Relaxed structures: P21/m Ta2Se3(10-1) on Pmc21 AlInN2(010) [wurtzite (10-10)]

3 cells of Ta2Se3(10-1) on 6 of AlInN2(010), with [101] along [100]; the film is strained by +4.8% and −0.5% in the plane and −1.3% along its normal. The learned potential PET-MAD placed the film on the substrate, for up to three pairs of terminations. DFT then relaxed up to 6 Å on each side of the interface, with the rest of the substrate held and the rest of the film rigid, and the same atoms of each slab alone.

The interface (48 Al, 48 In, 96 N, 36 Se and 24 Ta atoms), relaxed in r2SCAN+rVV10:
252
Lattice="9.8641 0 0 0 10.7364 0 0 0 46.08" pbc="T T F"
N 0 3.134 6.743
N 3.288 3.134 6.743
N 6.576 3.134 6.743
N 0 8.502 6.743
N 3.288 8.502 6.743
N 6.576 8.502 6.743
In 3.286 5.17 6.901
In 6.574 5.17 6.901
In 9.862 5.17 6.901
In 3.286 10.538 6.901
In 6.574 10.538 6.901
In 9.862 10.538 6.901
Al 1.645 2.661 7.526
Al 4.933 2.661 7.526
Al 8.22 2.661 7.526
Al 1.645 8.029 7.526
Al 4.933 8.029 7.526
Al 8.22 8.029 7.526
N 1.642 0.783 7.765
N 4.93 0.783 7.765
N 8.218 0.783 7.765
N 1.642 6.151 7.765
N 4.93 6.151 7.765
N 8.218 6.151 7.765
N 1.643 3.475 9.291
N 4.931 3.475 9.291
N 8.219 3.475 9.291
N 1.643 8.843 9.291
N 4.931 8.843 9.291
N 8.219 8.843 9.291
Al 1.644 5.346 9.506
Al 4.932 5.346 9.506
Al 8.22 5.346 9.506
Al 1.644 10.714 9.506
Al 4.932 10.714 9.506
Al 8.22 10.714 9.506
N -0.001 0.509 10.321
N 3.287 0.509 10.321
N 6.575 0.509 10.321
N -0.001 5.878 10.321
N 3.287 5.878 10.321
N 6.575 5.878 10.321
In 3.287 2.694 10.385
In 6.575 2.694 10.385
In 9.863 2.694 10.385
In 3.287 8.062 10.385
In 6.575 8.062 10.385
In 9.863 8.062 10.385
In 0 5.364 12.416
In 3.288 5.364 12.416
In 6.576 5.364 12.416
In 0 10.732 12.416
In 3.288 10.732 12.416
In 6.576 10.732 12.416
N 0 3.183 12.495
N 3.288 3.183 12.495
N 6.576 3.183 12.495
N 0 8.551 12.495
N 3.288 8.551 12.495
N 6.576 8.551 12.495
Al 1.644 2.673 13.359
Al 4.932 2.673 13.359
Al 8.22 2.673 13.359
Al 1.644 8.041 13.359
Al 4.932 8.041 13.359
Al 8.22 8.041 13.359
N 1.644 0.796 13.511
N 4.932 0.796 13.511
N 8.22 0.796 13.511
N 1.644 6.165 13.511
N 4.932 6.165 13.511
N 8.22 6.165 13.511
N 1.644 3.481 15.055
N 4.932 3.481 15.055
N 8.22 3.481 15.055
N 1.644 8.849 15.055
N 4.932 8.849 15.055
N 8.22 8.849 15.055
Al 1.644 5.357 15.208
Al 4.932 5.357 15.208
Al 8.22 5.357 15.208
Al 1.644 10.725 15.208
Al 4.932 10.725 15.208
Al 8.22 10.725 15.208
N 0 0.499 16.071
N 3.288 0.499 16.071
N 6.576 0.499 16.071
N 0 5.867 16.071
N 3.288 5.867 16.071
N 6.576 5.867 16.071
In 0 2.68 16.151
In 3.288 2.68 16.151
In 6.576 2.68 16.151
In 0 8.048 16.151
In 3.288 8.048 16.151
In 6.576 8.048 16.151
In 0 5.364 18.178
In 3.288 5.364 18.178
In 6.576 5.364 18.178
In 0 10.732 18.178
In 3.288 10.732 18.178
In 6.576 10.732 18.178
N 0 3.183 18.258
N 3.288 3.183 18.258
N 6.576 3.183 18.258
N 0 8.551 18.258
N 3.288 8.551 18.258
N 6.576 8.551 18.258
Al 1.644 2.673 19.121
Al 4.932 2.673 19.121
Al 8.22 2.673 19.121
Al 1.644 8.041 19.121
Al 4.932 8.041 19.121
Al 8.22 8.041 19.121
N 1.644 0.796 19.274
N 4.932 0.796 19.274
N 8.22 0.796 19.274
N 1.644 6.165 19.274
N 4.932 6.165 19.274
N 8.22 6.165 19.274
N 1.644 3.481 20.817
N 4.932 3.481 20.817
N 8.22 3.481 20.817
N 1.644 8.849 20.817
N 4.932 8.849 20.817
N 8.22 8.849 20.817
Al 1.644 5.357 20.97
Al 4.932 5.357 20.97
Al 8.22 5.357 20.97
Al 1.644 10.725 20.97
Al 4.932 10.725 20.97
Al 8.22 10.725 20.97
N 0 0.499 21.833
N 3.288 0.499 21.833
N 6.576 0.499 21.833
N 0 5.867 21.833
N 3.288 5.867 21.833
N 6.576 5.867 21.833
In 0 2.68 21.913
In 3.288 2.68 21.913
In 6.576 2.68 21.913
In 0 8.048 21.913
In 3.288 8.048 21.913
In 6.576 8.048 21.913
In 3.285 5.362 23.933
In 0 10.723 23.942
In 3.277 10.726 23.929
In 6.571 10.721 23.94
N 3.277 3.19 24.006
N 6.573 3.207 24.006
N 9.854 3.204 24.017
In 0.022 5.388 23.953
In 6.561 5.393 23.956
N 0.018 8.536 24.03
N 6.548 8.534 24.029
N 3.276 8.553 24.013
Al 1.629 2.671 24.834
Al 4.935 2.663 24.822
Al 8.205 2.669 24.858
Al 1.675 8.029 24.911
Al 4.881 8.041 24.903
Al 8.217 8.032 24.852
N 1.651 0.805 25.009
N 4.912 0.797 24.992
N 8.218 0.793 24.992
N 8.229 6.158 25.007
N 1.69 6.149 25.09
N 4.884 6.163 25.071
N 4.923 3.458 26.521
N 1.623 3.462 26.574
N 8.212 3.485 26.592
N 8.195 8.85 26.563
N 1.655 8.873 26.595
N 4.894 8.879 26.596
Al 1.595 0.024 26.738
Al 4.979 0.035 26.728
Al 4.998 5.308 26.745
Al 8.205 0.005 26.754
Al 1.585 5.329 26.79
Al 8.239 5.373 26.761
N 9.851 0.478 27.52
N 6.583 0.551 27.486
In 9.836 2.534 27.53
In 3.29 2.554 27.481
N 6.589 5.843 27.493
N 0.008 5.901 27.545
In 6.539 7.917 27.495
In 9.857 7.981 27.547
N 3.28 0.463 27.616
In 6.558 2.624 27.616
N 3.297 5.518 27.902
In 3.267 8.666 27.994
Ta 3.421 5.424 29.741
Se 5.211 3.246 30.028
Se 8.364 4.98 30.011
Se 5.243 10.353 29.996
Se 8.469 1.53 30.235
Se 5.422 6.876 30.205
Se 8.507 8.494 30.209
Se 1.688 3.305 30.332
Se 1.449 10.323 30.415
Se 1.452 6.776 30.536
Ta 3.332 1.252 30.751
Ta 3.327 8.52 30.845
Ta 6.465 1.119 31.706
Ta 6.477 8.914 31.685
Ta 6.582 4.984 31.772
Ta 8.985 10.376 31.843
Ta 9.137 3.537 31.938
Ta 9.117 6.431 31.959
Ta 2.324 2.965 32.821
Se 3.958 4.981 32.813
Ta 2.307 10.393 32.889
Ta 2.33 7.018 32.958
Se 4.207 1.353 33.173
Se 4.206 8.695 33.277
Se 7.092 3.125 33.381
Se 7.054 6.866 33.366
Se 0.402 1.432 33.636
Se 7.185 10.376 33.584
Se 0.543 4.99 33.701
Se 0.389 8.592 33.657
Se 2.498 3.223 35.954
Se 2.498 6.802 35.954
Se 2.498 10.381 35.954
Se 5.626 1.432 36.075
Se 5.626 5.01 36.075
Se 5.626 8.589 36.075
Se 8.523 3.22 36.22
Se 8.523 6.799 36.22
Se 8.523 10.378 36.22
Ta 0.528 1.43 36.568
Ta 0.528 5.009 36.568
Ta 0.528 8.588 36.568
Ta 3.7 1.435 37.711
Ta 3.7 5.014 37.711
Ta 3.7 8.592 37.711
Ta 6.182 3.22 37.803
Ta 6.182 6.799 37.803
Ta 6.182 10.378 37.803
Ta 9.355 3.229 38.569
Ta 9.355 6.808 38.569
Ta 9.355 10.386 38.569
Se 1.277 1.437 39.107
Se 1.277 5.016 39.107
Se 1.277 8.595 39.107
Se 7.52 1.434 39.361
Se 7.52 5.013 39.361
Se 7.52 8.592 39.361
Se 4.268 3.229 39.476
Se 4.268 6.807 39.476
Se 4.268 10.386 39.476

The strained slab of P21/m Ta2Se3(10-1) alone (36 Se and 24 Ta atoms), relaxed in r2SCAN+rVV10:
60
Lattice="9.8641 0 0 0 10.7364 0 0 0 23.04" pbc="T T F"
Se 8.258 4.995 6.749
Se 5.035 10.363 6.781
Se 5.128 3.174 6.916
Se 5.128 6.815 6.915
Se 8.395 1.508 6.968
Se 8.395 8.481 6.965
Se 1.455 10.363 7.238
Se 1.512 3.253 7.252
Se 1.512 6.737 7.252
Ta 3.26 1.428 7.732
Ta 3.351 4.995 7.749
Ta 3.26 8.562 7.732
Ta 6.371 1.132 8.427
Ta 6.371 8.855 8.427
Ta 6.474 4.996 8.533
Ta 8.949 10.361 8.577
Ta 9.098 3.538 8.683
Ta 9.098 6.453 8.683
Ta 2.282 10.363 9.739
Ta 2.342 3.213 9.75
Ta 2.342 6.776 9.75
Se 4.142 1.38 10.089
Se 7.058 3.116 10.116
Se 4.191 4.995 10.122
Se 7.058 6.873 10.118
Se 4.142 8.609 10.089
Se 7.125 10.362 10.299
Se 0.374 1.439 10.393
Se 0.373 8.551 10.393
Se 0.416 4.995 10.507
Se 2.43 3.209 12.748
Se 2.43 6.788 12.748
Se 2.43 10.367 12.748
Se 5.559 1.417 12.869
Se 5.559 4.996 12.869
Se 5.559 8.575 12.869
Se 8.455 3.206 13.014
Se 8.455 6.785 13.014
Se 8.455 10.363 13.014
Ta 0.461 1.416 13.361
Ta 0.461 4.994 13.361
Ta 0.461 8.573 13.361
Ta 3.632 1.42 14.505
Ta 3.632 4.999 14.505
Ta 3.632 8.578 14.505
Ta 6.115 3.206 14.597
Ta 6.115 6.784 14.597
Ta 6.115 10.363 14.597
Ta 9.287 3.215 15.362
Ta 9.287 6.793 15.362
Ta 9.287 10.372 15.362
Se 1.209 1.423 15.901
Se 1.209 5.002 15.901
Se 1.209 8.581 15.901
Se 7.452 1.42 16.154
Se 7.452 4.998 16.154
Se 7.452 8.577 16.154
Se 4.2 3.214 16.27
Se 4.2 6.793 16.27
Se 4.2 10.372 16.27
